Relaxed structures from a DFT study of a regular Si-O bond near the interface of amorphous SiO2 on amorphous InGaZnO4 (model 2)

They can include metastable forms and reference structures, such as a clean host or a free molecule. Learned potentials proposed many of the starting structures, and made any amorphous part.

A reaction's end (Ga20H2In20O151Si35Zn20), relaxed in r2SCAN:
248
Lattice="11 0 0 0 11 0 0 0 26.7144" pbc="T T T"
In 8.447 5.827 0.131
In 0.003 9.055 0.064
O 3.518 9.073 0.143
Zn 9.047 1.186 0.25
O 7.009 1.489 0.233
Zn 10.755 3.528 0.618
O 7.245 4.007 0.598
O 6.732 6.942 0.756
O 6.804 9.515 0.92
Zn 5.913 0.207 1.043
O 9.761 10.565 1.002
Ga 2.547 10.545 1.102
Zn 2.665 7.587 1.242
O 9.73 7.818 1.282
Zn 2.369 2.57 1.741
O 3.965 6.267 1.692
O 4.226 0.064 1.808
O 9.557 2.442 1.797
O 1.44 9.2 1.809
O 1.036 4.096 2.025
O 9.105 5.354 2.125
O 1.631 0.872 2.16
In 8.497 9.257 2.269
Zn 10.712 6.595 2.375
Zn 10.575 0.753 2.456
In 7.908 3.463 2.613
In 5.728 6.685 2.593
O 1.493 6.867 2.946
O 3.54 3.353 2.984
In 2.84 5.272 3.189
O 6.601 2.037 3.38
O 7.472 7.676 3.459
Ga 4.554 10.29 3.486
O 8.93 10.856 3.537
Ga 1.624 8.624 3.642
O 6.758 5.106 3.663
O 3.526 8.782 3.711
In 0.06 3.643 3.803
O 6.359 10.227 3.763
Ga 8.492 6.024 3.854
Zn 4.818 2.423 4.051
O 0.151 1.669 4.245
Zn 1.919 0.872 4.276
Ga 7.358 0.699 4.438
O 9.147 4.113 4.423
O 4.432 6.294 4.424
O 10.064 6.787 4.438
O 3.862 0.654 4.513
O 0.911 10.051 4.614
O 1.533 4.695 5.075
Zn 6.873 8.713 5.116
Zn 10.067 0.13 5.151
Ga 5.722 5.188 5.342
Ga 3.706 7.752 5.46
O 4.563 3.687 5.609
O 1.781 7.819 5.551
O 8.619 1.392 5.657
O 5.016 9.057 5.962
Ga 2.757 3.669 6.121
In 0.233 6.38 6.136
O 6.631 6.793 6.138
O 8.306 9.609 6.076
O 2.333 1.859 6.223
O 6.156 1.02 6.26
In 9.002 3.311 6.423
O 7.01 4.284 6.441
In 4.302 0.108 6.542
Ga 1.078 9.526 6.462
O 10.974 0.021 6.922
O 3.96 6.723 7.048
O 9.516 5.39 7.152
Zn 7.841 0.457 7.295
Zn 6.109 2.744 7.319
Ga 7.698 5.859 7.349
O 2.678 9.922 7.267
Ga 0.868 1.557 7.355
O 10.88 3.107 7.385
O 10.851 8.365 7.44
Zn 5.536 7.815 7.505
Ga 9.034 8.883 7.559
O 2.811 4.155 7.884
O 7.986 2.354 8.116
O 1.06 6.153 8.197
Ga 2.959 5.983 8.371
O 8.142 7.495 8.397
O 4.401 0.668 8.626
Zn 10.984 4.564 8.693
O 8.376 10.192 8.755
Zn 3.352 2.567 8.88
O 1.688 1.489 9.004
O 5.396 3.079 9.101
O 7.132 5.33 9.09
O 5.378 8.819 9.061
Ga 0.645 7.866 9.237
In 3.477 9.784 9.199
O 2.562 7.796 9.596
Ga 8.57 2.765 9.785
O 4.1 5.762 9.85
Ga 8.672 6.233 9.844
O 9.949 1.567 9.942
Zn 9.898 10.623 9.94
Ga 5.615 4.699 9.955
O 0.571 9.639 10.001
O 9.438 4.447 10.145
O 10.275 7.159 10.226
In 7.073 8.992 10.213
Ga 0.658 2.07 10.369
In 5.148 1.354 10.563
O 0.987 3.889 10.729
O 3.582 2.706 10.898
O 7.428 2.193 11.146
O 3.473 10.707 11.098
Ga 3.631 7.125 11.155
O 7.839 7.174 11.229
O 6.115 10.619 11.32
O 8.792 9.802 11.455
Ga 2.634 4.015 11.675
O 5.904 4.783 11.776
O 5.271 7.851 11.828
In 1.531 10.177 11.796
O 0.679 1.11 11.901
Zn 10.541 4.67 11.91
In 7.733 0.451 12.332
O 2.918 5.77 12.275
In 9.592 7.958 12.283
O 2.695 8.402 12.343
In 4.501 9.645 12.641
Zn 6.863 3.403 12.706
O 10.746 6.304 12.814
In 6.627 6.438 12.836
Zn 1.385 7.163 13.197
O 5.957 1.812 13.253
O 0.182 9.029 13.317
O 2.284 3.574 13.433
O 10.181 3.351 13.466
In 0.857 1.998 13.722
O 7.959 4.682 13.698
O 1.903 10.869 13.844
O 8.15 7.519 13.926
O 8.074 10.989 14.224
O 5.064 10.61 14.304
In 3.302 5.16 14.357
O 5.085 6.404 14.389
Si 0.755 9.988 14.539
Si 5.286 1.16 14.591
Si 9.166 4.007 14.581
O 10.574 0.001 15.002
O 3.901 1.95 14.976
O 2.051 6.71 15.064
Si 9.043 10.656 15.435
O 8.462 2.843 15.485
Si 8.073 7.856 15.516
O 3.887 8.463 15.599
O 1.227 2.015 15.673
O 9.999 4.925 15.67
Si 5.138 7.446 15.667
O 6.513 8.25 15.753
O 1.281 9.112 15.786
O 6.212 1.519 15.907
O 9.039 9.095 15.854
Si 2.725 2.379 15.992
Si 2.389 7.974 16.036
O 2.746 4.067 16.135
O 5.413 4.146 16.119
H 5.547 3.183 16.186
Si 7.687 1.859 16.504
O 8.433 6.684 16.58
O 8.588 0.537 16.717
H 2.905 4.376 17.047
O 4.93 6.525 16.974
Si 9.577 5.637 17.079
O 3.048 1.823 17.464
Si 5.295 5.045 17.463
O 2.437 7.665 17.608
O 7.41 2.526 17.957
O 10.677 6.41 18.01
O 9.094 4.497 18.132
O 0.733 0.606 18.329
O 6.643 5.052 18.301
O 4.085 4.58 18.465
Si 1.99 1.619 18.656
Si 7.717 3.918 18.719
O 1.36 3.041 19.113
Si 2.656 7.848 19.194
O 9.89 9.659 19.258
Si 10.888 10.924 19.537
Si 10.935 6.545 19.634
O 3.155 9.323 19.62
O 2.927 0.984 19.811
O 3.765 6.829 19.751
O 1.245 7.457 19.867
Si 3.95 5.251 19.972
O 9.978 1.049 20.295
O 7.603 3.772 20.322
O 0.168 5.073 20.305
O 9.751 7.346 20.428
Si 1.269 3.891 20.491
Si 2.628 10.565 20.522
Si 9.319 8.902 20.621
O 1.028 10.421 20.59
O 2.714 4.58 20.741
O 5.307 5.06 20.769
O 7.73 8.97 20.992
Si 6.584 4.373 21.451
Si 9.435 0.54 21.747
O 1.013 2.847 21.706
O 7.812 0.495 21.82
O 9.866 9.927 21.82
O 3.238 10.66 21.988
Si 7.26 9.991 22.201
O 5.986 3.153 22.321
O 7.306 5.494 22.331
O 5.663 9.886 22.29
O 10.076 1.494 22.875
Si 4.442 10.628 23.042
Si 0.489 2.264 23.121
O 9.621 5.019 23.403
O 8.819 7.434 23.382
O 4.982 1.066 23.535
Si 8.268 5.911 23.56
Si 5.386 2.612 23.696
O 7.856 9.764 23.7
O 1.401 1.235 24.007
O 4.016 3.361 24.209
O 0.476 3.49 24.156
O 0.957 6.009 24.287
O 3.871 9.87 24.333
Si 8.881 8.703 24.39
Si 10.79 4.897 24.487
O 6.524 2.864 24.832
O 3.238 7.333 24.83
O 10.323 9.204 24.838
O 7.593 5.679 24.979
Si 2.064 6.373 25.411
Si 4.005 8.659 25.379
O 5.593 8.35 25.467
Si 1.218 1.288 25.636
Si 3.49 3.528 25.731
O 8.17 8.244 25.801
O 2.763 4.956 25.924
O 10.254 4.902 26.041
O 10.8 1.86 26.18
O 2.399 2.369 26.243
O 1.541 10.831 26.255
Si 6.392 2.946 26.447
O 1.305 7.154 26.606
Si 6.75 8.287 26.561
O 4.774 3.193 26.709

A reaction's end (Ga20H2In20O151Si35Zn20), relaxed in r2SCAN:
248
Lattice="11 0 0 0 11 0 0 0 26.7144" pbc="T T T"
In 8.394 5.77 0.096
In 10.985 9.032 0.08
Zn 9.018 1.156 0.24
O 6.978 1.44 0.158
O 3.517 9.042 0.171
O 7.243 3.942 0.538
Zn 10.721 3.511 0.621
O 6.712 6.897 0.758
O 6.789 9.476 0.914
Zn 5.893 0.168 0.998
O 9.735 10.545 1.002
Ga 2.538 10.516 1.118
Zn 2.647 7.554 1.249
O 9.723 7.81 1.308
Zn 2.346 2.548 1.73
O 3.95 6.236 1.693
O 4.221 0.048 1.801
O 9.529 2.406 1.791
O 1.427 9.175 1.821
O 1.01 4.072 2.02
O 9.07 5.323 2.1
O 1.617 0.848 2.163
In 8.478 9.229 2.279
Zn 10.694 6.556 2.365
Zn 10.554 0.726 2.454
In 7.884 3.433 2.591
In 5.709 6.658 2.599
O 1.477 6.833 2.946
O 3.53 3.328 2.96
In 2.829 5.242 3.193
O 6.592 1.997 3.363
O 7.457 7.639 3.466
Ga 4.551 10.26 3.47
O 6.74 5.065 3.648
Ga 1.612 8.591 3.646
O 8.924 10.817 3.552
O 3.518 8.755 3.71
In 0.048 3.613 3.801
Ga 8.477 5.982 3.842
O 6.353 10.187 3.757
Zn 4.807 2.396 4.019
O 0.146 1.64 4.248
Zn 1.905 0.836 4.271
Ga 7.344 0.667 4.441
O 9.131 4.07 4.407
O 4.427 6.26 4.42
O 10.053 6.737 4.428
O 3.846 0.629 4.489
O 0.9 10.018 4.622
O 1.53 4.646 5.074
Zn 6.869 8.682 5.12
Zn 10.075 0.103 5.157
Ga 5.716 5.144 5.336
Ga 3.701 7.718 5.458
O 1.775 7.782 5.547
O 4.553 3.645 5.593
O 8.618 1.345 5.655
O 5.013 9.016 5.964
Ga 2.753 3.627 6.134
In 0.233 6.339 6.118
O 6.639 6.734 6.134
O 8.282 9.571 6.116
O 6.164 0.965 6.222
O 2.343 1.809 6.272
In 9.008 3.249 6.413
O 7.022 4.228 6.416
In 4.284 0.083 6.506
Ga 1.069 9.486 6.468
O 10.971 10.98 6.938
O 3.961 6.67 7.029
O 9.527 5.316 7.126
Zn 7.845 0.389 7.296
Zn 6.127 2.684 7.26
Ga 7.713 5.796 7.341
O 2.674 9.889 7.255
Ga 0.877 1.496 7.411
O 10.868 3.028 7.401
O 10.845 8.324 7.443
Zn 5.55 7.748 7.485
Ga 9.028 8.838 7.59
O 2.789 4.133 7.889
O 8.02 2.274 8.134
O 1.033 6.095 8.171
Ga 2.943 5.971 8.367
O 8.181 7.407 8.389
O 4.407 0.62 8.564
Zn 10.939 4.526 8.638
O 8.36 10.128 8.799
Zn 3.318 2.543 8.881
O 5.377 3.068 8.99
O 1.653 1.468 9.085
O 7.174 5.238 9.082
O 5.404 8.722 9.056
Ga 0.638 7.815 9.223
In 3.534 9.703 9.157
O 2.551 7.735 9.507
Ga 8.572 2.701 9.817
O 4.13 5.737 9.829
Ga 8.691 6.166 9.846
Ga 5.63 4.638 9.925
O 0.485 9.576 10.029
Zn 9.823 10.586 10.027
O 9.946 1.521 10.158
O 9.486 4.381 10.157
O 10.316 7.062 10.251
In 7.039 8.918 10.285
In 5.241 1.333 10.406
Ga 0.673 2.035 10.508
O 3.693 2.676 10.86
O 1.056 3.827 10.889
O 3.507 10.658 11.016
O 7.321 2.151 11.098
Ga 3.7 7.063 11.14
O 7.867 7.107 11.217
O 6.093 10.61 11.269
O 8.733 9.732 11.536
Ga 2.768 3.947 11.712
O 5.904 4.75 11.748
In 1.581 10.156 11.699
O 5.309 7.863 11.848
Zn 10.608 4.714 11.913
O 0.878 1.108 12.069
O 2.731 8.338 12.171
O 2.958 5.716 12.298
In 9.639 7.943 12.268
In 7.607 0.383 12.427
Zn 6.886 3.387 12.672
In 4.44 9.675 12.686
In 6.632 6.417 12.816
O 10.789 6.322 12.88
Zn 1.458 7.179 13.094
O 0.359 9.055 13.344
O 6.182 1.833 13.505
O 2.601 3.41 13.469
O 8.065 4.73 13.538
O 10.376 3.499 13.676
O 2.473 10.547 13.731
O 8.931 0.787 13.848
In 0.979 2.094 13.859
O 8.165 7.56 13.86
O 5.737 10.426 14.121
In 3.203 5.139 14.441
O 5.16 6.289 14.422
Si 1.183 9.938 14.471
Si 9.156 4.111 14.583
Si 5.697 0.921 14.758
O 0.154 0.143 14.884
O 2.232 6.932 14.929
Si 9.523 0.023 15.105
O 4.219 1.336 15.279
O 8.963 9.533 15.298
Si 8.189 8.124 15.374
O 8.3 3.059 15.469
O 1.736 2.264 15.745
H 0.657 5.188 15.735
O 9.82 5.066 15.768
Si 5.295 7.24 15.755
O 4.139 8.376 15.825
O 6.646 8.084 15.865
O 1.546 9.219 15.866
O 1.513 4.79 15.957
O 6.672 1.106 16.058
H 1.346 3.824 16.065
O 3.99 3.835 16.135
Si 2.578 8.004 16.091
Si 3.275 2.269 16.159
O 9.258 0.817 16.483
Si 8.031 1.862 16.513
O 8.95 7.313 16.538
O 5.072 6.154 16.95
Si 9.368 5.88 17.119
Si 4.67 4.663 17.414
O 2.469 7.553 17.626
O 3.229 1.877 17.714
O 5.935 3.836 17.908
O 8.184 5.108 17.898
O 8.036 2.437 18.023
O 10.538 6.136 18.201
O 0.788 0.724 18.428
Si 7.422 3.832 18.541
O 3.628 4.754 18.621
Si 2.058 1.713 18.813
Si 2.566 7.891 19.205
O 1.417 3.132 19.256
O 9.887 9.729 19.281
O 2.998 9.417 19.506
Si 10.876 0.008 19.581
Si 10.859 6.509 19.756
O 1.139 7.484 19.826
O 2.909 1.041 20.019
O 3.664 6.989 19.95
Si 3.806 5.399 20.106
O 7.422 3.874 20.151
O 9.941 1.102 20.351
O 0.132 5.094 20.519
O 9.694 7.39 20.48
Si 9.298 8.958 20.634
Si 2.565 10.565 20.574
Si 1.277 3.945 20.654
O 5.272 5.198 20.681
O 0.967 10.473 20.666
O 2.67 4.702 21.011
O 7.704 9.028 20.984
Si 6.506 4.443 21.371
Si 9.401 0.572 21.797
O 1.011 2.824 21.787
O 7.778 0.526 21.889
O 9.824 9.959 21.858
O 3.188 10.442 22.029
Si 7.245 10.004 22.233
O 5.881 3.243 22.251
O 7.323 5.488 22.261
O 5.654 9.872 22.328
O 10.042 1.507 22.943
Si 4.412 10.604 23.048
Si 0.467 2.25 23.187
O 4.879 1.108 23.382
O 9.606 4.987 23.404
O 8.807 7.406 23.38
Si 8.248 5.882 23.528
Si 5.313 2.635 23.618
O 7.841 9.736 23.726
O 1.385 1.208 24.041
O 3.957 3.37 24.184
O 0.469 3.481 24.218
O 0.928 6.009 24.286
Si 8.867 8.666 24.399
O 3.919 9.932 24.42
Si 10.768 4.891 24.499
O 6.465 2.821 24.755
O 3.195 7.367 24.81
O 7.545 5.633 24.931
O 10.306 9.17 24.853
Si 2.043 6.381 25.4
Si 3.997 8.657 25.399
O 5.573 8.293 25.472
Si 1.208 1.266 25.668
Si 3.463 3.53 25.717
O 8.156 8.179 25.803
O 2.753 4.967 25.911
O 10.225 4.9 26.049
O 10.787 1.833 26.201
O 2.38 2.369 26.255
O 1.536 10.807 26.274
Si 6.368 2.903 26.377
O 1.288 7.146 26.607
Si 6.734 8.241 26.563
O 4.762 3.182 26.669

A reaction's end (Ga20H2In20O151Si35Zn20), relaxed in r2SCAN:
248
Lattice="11 0 0 0 11 0 0 0 26.7144" pbc="T T T"
O 4.785 3.19 -0.001
In 8.454 5.825 0.131
In 0.015 9.052 0.07
O 7.019 1.485 0.228
O 3.533 9.072 0.151
Zn 9.054 1.181 0.255
Zn 10.762 3.526 0.625
O 7.257 4.001 0.594
O 6.737 6.939 0.757
O 6.817 9.514 0.923
Zn 5.922 0.203 1.042
O 9.771 10.562 1.007
Ga 2.559 10.542 1.111
Zn 2.677 7.586 1.248
O 9.742 7.816 1.289
Zn 2.377 2.567 1.744
O 3.973 6.263 1.696
O 4.238 0.064 1.815
O 9.564 2.439 1.804
O 1.451 9.197 1.816
O 1.042 4.093 2.032
O 9.11 5.352 2.128
O 1.643 0.869 2.169
In 8.508 9.253 2.273
Zn 10.721 6.589 2.379
Zn 10.585 0.75 2.46
In 7.914 3.462 2.614
In 5.736 6.679 2.596
O 3.548 3.348 2.988
O 1.502 6.863 2.951
In 2.847 5.267 3.192
O 6.61 2.034 3.383
O 7.481 7.672 3.46
Ga 4.565 10.288 3.492
O 8.94 10.855 3.538
Ga 1.634 8.62 3.647
O 6.766 5.102 3.668
O 3.537 8.778 3.715
In 0.066 3.636 3.808
O 6.37 10.225 3.771
Ga 8.5 6.022 3.858
Zn 4.827 2.417 4.055
Zn 1.929 0.867 4.281
O 0.158 1.662 4.252
Ga 7.372 0.697 4.437
O 9.154 4.111 4.43
O 4.441 6.289 4.426
O 10.073 6.784 4.444
O 3.875 0.649 4.522
O 0.921 10.046 4.619
O 1.538 4.691 5.08
Zn 6.883 8.707 5.118
Zn 10.073 0.12 5.155
Ga 5.729 5.181 5.346
Ga 3.716 7.746 5.461
O 4.569 3.682 5.608
O 1.793 7.813 5.556
O 8.627 1.391 5.662
O 5.026 9.051 5.966
Ga 2.764 3.662 6.117
In 0.243 6.373 6.139
O 6.64 6.791 6.139
O 8.325 9.602 6.065
O 2.336 1.854 6.219
O 6.164 1.021 6.278
In 9.009 3.312 6.429
O 7.011 4.278 6.452
Ga 1.09 9.521 6.465
In 4.316 0.102 6.553
O 10.979 0.012 6.927
O 3.974 6.713 7.048
O 9.523 5.391 7.161
Zn 7.85 0.459 7.297
Ga 0.871 1.553 7.348
Zn 6.122 2.737 7.349
O 2.69 9.919 7.271
O 10.889 3.107 7.388
Ga 7.704 5.858 7.35
O 10.865 8.358 7.443
Zn 5.541 7.812 7.509
Ga 9.049 8.88 7.55
O 2.829 4.137 7.884
O 8.002 2.355 8.126
O 1.08 6.147 8.199
Ga 2.975 5.964 8.365
O 8.151 7.502 8.399
O 4.41 0.67 8.646
Zn 0.012 4.553 8.711
O 8.393 10.194 8.744
Zn 3.374 2.537 8.864
O 1.694 1.471 8.993
O 5.424 3.06 9.142
O 7.131 5.342 9.09
O 5.382 8.821 9.062
Ga 0.662 7.86 9.237
In 3.478 9.794 9.209
O 2.579 7.8 9.601
Ga 8.587 2.764 9.793
Ga 8.683 6.233 9.838
O 9.962 1.561 9.941
O 4.102 5.748 9.853
Zn 9.935 10.616 9.905
Ga 5.626 4.696 9.961
O 0.604 9.636 9.994
O 9.434 4.45 10.153
O 10.292 7.153 10.226
In 7.09 8.993 10.193
Ga 0.676 2.065 10.358
In 5.124 1.354 10.634
O 0.973 3.9 10.688
O 3.541 2.699 10.879
Ga 3.633 7.133 11.146
O 3.489 10.707 11.12
O 7.475 2.201 11.181
O 7.848 7.175 11.223
O 6.142 10.613 11.329
O 8.826 9.787 11.424
Ga 2.62 4.037 11.633
O 5.907 4.777 11.783
O 5.273 7.845 11.823
In 1.539 10.175 11.809
O 0.693 1.11 11.893
Zn 10.539 4.664 11.91
In 7.8 0.436 12.282
O 2.916 5.78 12.261
In 9.601 7.947 12.277
O 2.697 8.407 12.358
In 4.523 9.63 12.65
Zn 6.871 3.396 12.719
O 10.749 6.297 12.824
In 6.632 6.436 12.823
O 5.825 1.853 13.18
Zn 1.401 7.138 13.195
O 0.167 9.046 13.294
O 2.26 3.59 13.384
O 10.191 3.348 13.465
In 0.878 1.992 13.718
O 7.968 4.679 13.707
O 8.127 7.531 13.918
O 1.862 10.895 13.872
O 8.046 0.009 14.196
In 3.357 5.122 14.323
O 5 10.646 14.307
O 5.094 6.388 14.374
Si 5.211 1.204 14.546
Si 0.717 9.985 14.54
Si 9.179 4 14.582
O 3.829 1.992 14.974
O 10.538 10.992 15.022
O 2.053 6.658 15.063
Si 8.996 10.66 15.422
O 8.466 2.842 15.482
Si 8.043 7.847 15.512
O 3.861 8.445 15.562
O 1.161 2.09 15.693
O 10.023 4.903 15.686
Si 5.099 7.412 15.668
O 6.173 1.585 15.831
O 6.48 8.205 15.781
O 1.247 9.07 15.751
O 8.986 9.101 15.845
Si 2.673 2.417 16.014
Si 2.369 7.948 16.018
H 5.475 3.177 16.133
O 2.661 4.124 16.123
O 5.222 4.12 16.09
H 1.755 4.43 16.284
Si 7.641 1.871 16.474
O 8.438 6.676 16.558
O 8.508 0.53 16.697
O 4.804 6.486 16.952
Si 9.558 5.626 17.083
O 3.021 1.833 17.462
Si 5.15 5.003 17.46
O 2.401 7.688 17.596
O 7.353 2.526 17.927
O 10.668 6.382 18.015
O 9.037 4.5 18.126
O 6.572 5.039 18.186
O 0.725 0.634 18.35
O 4.069 4.526 18.562
Si 1.989 1.641 18.679
Si 7.637 3.931 18.674
O 1.364 3.061 19.144
Si 2.631 7.856 19.182
O 9.889 9.676 19.267
Si 10.921 6.544 19.64
O 3.134 9.331 19.608
Si 10.883 10.943 19.555
O 3.737 6.836 19.735
O 2.934 0.991 19.818
O 1.222 7.469 19.86
Si 3.93 5.266 20.013
O 9.969 1.06 20.318
O 7.519 3.799 20.276
O 0.152 5.08 20.325
O 9.732 7.353 20.419
Si 1.266 3.909 20.523
Si 2.626 10.57 20.523
Si 9.315 8.911 20.623
O 1.025 10.442 20.605
O 2.695 4.615 20.81
O 5.284 5.144 20.837
O 7.726 8.98 20.997
Si 6.56 4.4 21.452
O 1.002 2.85 21.724
O 7.811 0.499 21.848
Si 9.434 0.542 21.769
O 9.864 9.928 21.83
O 3.241 10.648 21.988
Si 7.26 9.991 22.215
O 5.971 3.171 22.317
O 7.343 5.483 22.326
O 5.665 9.882 22.305
O 10.078 1.49 22.902
Si 4.441 10.629 23.046
Si 0.492 2.261 23.14
O 9.645 5.013 23.411
O 8.839 7.427 23.387
O 4.976 1.073 23.526
Si 8.289 5.903 23.561
Si 5.383 2.617 23.692
O 7.861 9.752 23.712
O 1.409 1.23 24.018
O 4.015 3.363 24.216
O 0.491 3.484 24.181
O 0.975 6.006 24.295
O 3.873 9.877 24.344
Si 8.892 8.696 24.396
Si 10.808 4.895 24.5
O 6.525 2.861 24.827
O 3.254 7.333 24.838
O 10.332 9.203 24.846
O 7.608 5.669 24.977
Si 2.079 6.374 25.419
Si 4.017 8.663 25.385
O 5.605 8.358 25.468
Si 1.228 1.285 25.647
Si 3.498 3.528 25.74
O 8.182 8.231 25.806
O 2.775 4.957 25.938
O 10.268 4.905 26.052
O 10.81 1.855 26.192
O 2.408 2.368 26.255
O 1.552 10.828 26.265
Si 6.401 2.942 26.443
O 1.318 7.157 26.611
Si 6.761 8.285 26.564

A reaction's end (Ga20H2In20O151Si35Zn20), relaxed in HSE06:
248
Lattice="11 0 0 0 11 0 0 0 26.7144" pbc="T T T"
O 6.941 1.398 0.131
In 8.338 5.678 0.054
In 10.989 9.043 0.089
O 3.527 9.059 0.143
Zn 9.002 1.147 0.209
O 7.217 3.89 0.533
Zn 10.7 3.508 0.624
O 6.726 6.861 0.749
Zn 5.868 0.092 0.939
O 6.809 9.431 0.917
O 9.738 10.557 0.991
Ga 2.539 10.537 1.113
Zn 2.67 7.575 1.235
O 9.776 7.866 1.362
O 9.485 2.395 1.748
Zn 2.326 2.586 1.734
O 3.976 6.27 1.717
O 4.224 0.031 1.803
O 1.455 9.187 1.815
O 0.969 4.082 2.034
O 9.047 5.329 2.061
O 1.628 0.87 2.156
Zn 10.717 6.539 2.339
In 8.504 9.241 2.28
Zn 10.548 0.758 2.433
In 7.893 3.429 2.599
In 5.738 6.664 2.602
O 1.5 6.846 2.943
O 3.505 3.362 2.975
In 2.859 5.283 3.21
O 6.595 2.031 3.398
O 7.465 7.649 3.462
Ga 4.549 10.281 3.484
O 8.916 10.825 3.547
Ga 1.626 8.603 3.641
O 6.754 5.08 3.651
O 3.52 8.779 3.735
In 0.081 3.64 3.844
Ga 8.49 5.989 3.807
O 6.345 10.204 3.776
Zn 4.795 2.421 4.024
O 0.144 1.66 4.221
Zn 1.901 0.842 4.269
Ga 7.345 0.677 4.436
O 9.144 4.062 4.38
O 4.442 6.285 4.427
O 10.073 6.701 4.407
O 3.848 0.643 4.509
O 0.907 10.024 4.617
Zn 10.082 0.128 5.145
O 1.54 4.675 5.085
Zn 6.872 8.694 5.122
Ga 5.731 5.161 5.336
Ga 3.704 7.737 5.465
O 1.773 7.801 5.546
O 4.554 3.683 5.589
O 8.611 1.35 5.653
O 5.019 9.027 5.978
Ga 2.764 3.658 6.144
In 0.239 6.368 6.11
O 6.632 6.733 6.149
O 8.285 9.573 6.127
O 6.161 0.974 6.248
O 2.331 1.853 6.264
In 8.993 3.253 6.39
O 7.032 4.233 6.416
In 4.301 0.082 6.519
Ga 1.08 9.509 6.466
O 10.993 0.006 6.92
O 3.94 6.703 7.04
O 9.526 5.329 7.091
Zn 7.848 0.392 7.294
Zn 6.144 2.696 7.279
Ga 7.719 5.801 7.34
O 2.684 9.904 7.262
Ga 0.875 1.529 7.403
O 10.844 3.042 7.372
O 10.852 8.352 7.446
Zn 5.541 7.752 7.495
Ga 9.031 8.842 7.594
O 2.799 4.162 7.896
O 8.032 2.284 8.137
O 1.019 6.111 8.16
Ga 2.93 5.998 8.377
O 8.194 7.404 8.375
O 4.397 0.625 8.577
Zn 10.886 4.557 8.586
O 8.363 10.124 8.803
Zn 3.308 2.572 8.9
O 5.38 3.081 9.005
O 1.632 1.519 9.082
O 7.163 5.263 9.08
O 5.411 8.737 9.067
Ga 0.627 7.832 9.226
In 3.541 9.701 9.16
O 2.535 7.742 9.51
Ga 8.576 2.708 9.82
O 4.128 5.759 9.835
Ga 8.674 6.189 9.85
Ga 5.625 4.658 9.93
O 0.478 9.585 10.048
Zn 9.815 10.592 10.041
O 9.479 4.398 10.141
O 9.941 1.529 10.184
O 10.294 7.089 10.246
In 7.035 8.95 10.29
In 5.242 1.345 10.396
Ga 0.667 2.035 10.53
O 3.709 2.686 10.875
O 1.054 3.807 10.95
O 3.491 10.631 11.017
O 7.324 2.159 11.101
Ga 3.686 7.055 11.163
O 7.845 7.133 11.215
O 6.087 10.635 11.265
O 8.712 9.739 11.544
Ga 2.765 3.93 11.745
O 5.923 4.768 11.748
In 1.574 10.146 11.711
Zn 10.599 4.713 11.925
O 5.285 7.866 11.872
O 0.889 1.102 12.085
O 2.712 8.328 12.177
O 2.963 5.699 12.315
In 9.617 7.951 12.267
In 7.596 0.399 12.425
Zn 6.877 3.393 12.682
In 4.42 9.671 12.682
In 6.616 6.432 12.819
O 10.769 6.34 12.858
Zn 1.438 7.183 13.119
O 0.348 9.055 13.347
O 6.189 1.825 13.512
O 2.608 3.405 13.499
O 8.059 4.711 13.573
O 10.37 3.481 13.688
O 2.461 10.531 13.736
O 8.9 0.728 13.871
In 0.981 2.094 13.868
O 8.148 7.554 13.861
O 5.697 10.427 14.111
O 5.159 6.283 14.434
In 3.203 5.138 14.453
Si 1.171 9.931 14.474
Si 9.153 4.083 14.602
Si 5.687 0.914 14.755
O 0.142 0.132 14.893
O 2.234 6.92 14.938
Si 9.515 10.984 15.122
O 4.22 1.353 15.276
O 8.99 9.484 15.323
Si 8.18 8.098 15.381
O 8.317 3.021 15.489
O 1.737 2.257 15.749
H 0.636 5.154 15.745
O 9.825 5.034 15.783
Si 5.292 7.234 15.763
O 4.134 8.364 15.833
O 6.637 8.086 15.865
O 1.54 9.205 15.863
O 1.502 4.775 15.951
O 6.662 1.079 16.054
H 1.355 3.812 16.067
O 3.98 3.84 16.145
Si 2.575 7.997 16.093
Si 3.273 2.272 16.162
O 9.238 0.768 16.501
Si 8.022 1.822 16.52
O 8.909 7.26 16.541
O 5.077 6.148 16.955
Si 9.366 5.847 17.129
Si 4.678 4.659 17.418
O 2.466 7.547 17.625
O 3.234 1.873 17.714
O 5.944 3.828 17.886
O 8.211 5.056 17.922
O 8.012 2.39 18.03
O 10.536 6.138 18.2
O 0.801 0.725 18.434
Si 7.418 3.793 18.541
O 3.651 4.748 18.633
Si 2.072 1.707 18.817
Si 2.571 7.884 19.199
O 1.437 3.125 19.265
O 9.904 9.73 19.275
O 3.002 9.409 19.491
Si 10.891 0.006 19.58
Si 10.867 6.506 19.75
O 1.149 7.473 19.821
O 3.672 6.989 19.945
O 2.926 1.028 20.013
O 7.396 3.837 20.147
Si 3.815 5.403 20.112
O 9.954 1.097 20.346
O 0.141 5.09 20.506
O 9.711 7.394 20.474
Si 9.316 8.96 20.622
Si 2.579 10.553 20.562
Si 1.287 3.948 20.654
O 5.275 5.207 20.696
O 0.982 10.469 20.661
O 2.674 4.712 21.011
O 7.724 9.029 20.972
Si 6.505 4.434 21.365
Si 9.417 0.569 21.789
O 1.019 2.836 21.79
O 9.838 9.959 21.846
O 7.798 0.519 21.889
O 3.21 10.414 22.009
O 7.348 5.476 22.229
Si 7.273 9.996 22.226
O 5.877 3.246 22.254
O 5.682 9.871 22.314
O 10.053 1.508 22.93
Si 4.432 10.591 23.023
Si 0.47 2.257 23.184
O 4.871 1.102 23.353
O 9.613 4.986 23.4
O 8.811 7.393 23.375
Si 8.252 5.872 23.505
Si 5.301 2.624 23.606
O 7.862 9.72 23.719
O 1.384 1.218 24.039
O 3.949 3.356 24.173
O 0.464 3.483 24.215
O 0.93 6.005 24.292
Si 8.877 8.646 24.399
O 3.957 9.916 24.397
Si 10.768 4.893 24.498
O 6.446 2.795 24.749
O 3.203 7.367 24.794
O 7.523 5.61 24.89
O 10.309 9.145 24.866
Si 2.053 6.386 25.391
Si 4.013 8.65 25.383
O 5.583 8.272 25.483
Si 1.203 1.281 25.663
Si 3.457 3.53 25.7
O 8.167 8.146 25.797
O 2.774 4.976 25.895
O 10.207 4.899 26.038
O 10.781 1.838 26.188
O 2.363 2.391 26.247
O 1.541 10.829 26.272
Si 6.34 2.86 26.368
O 1.31 7.149 26.6
Si 6.753 8.204 26.56
O 4.744 3.164 26.655
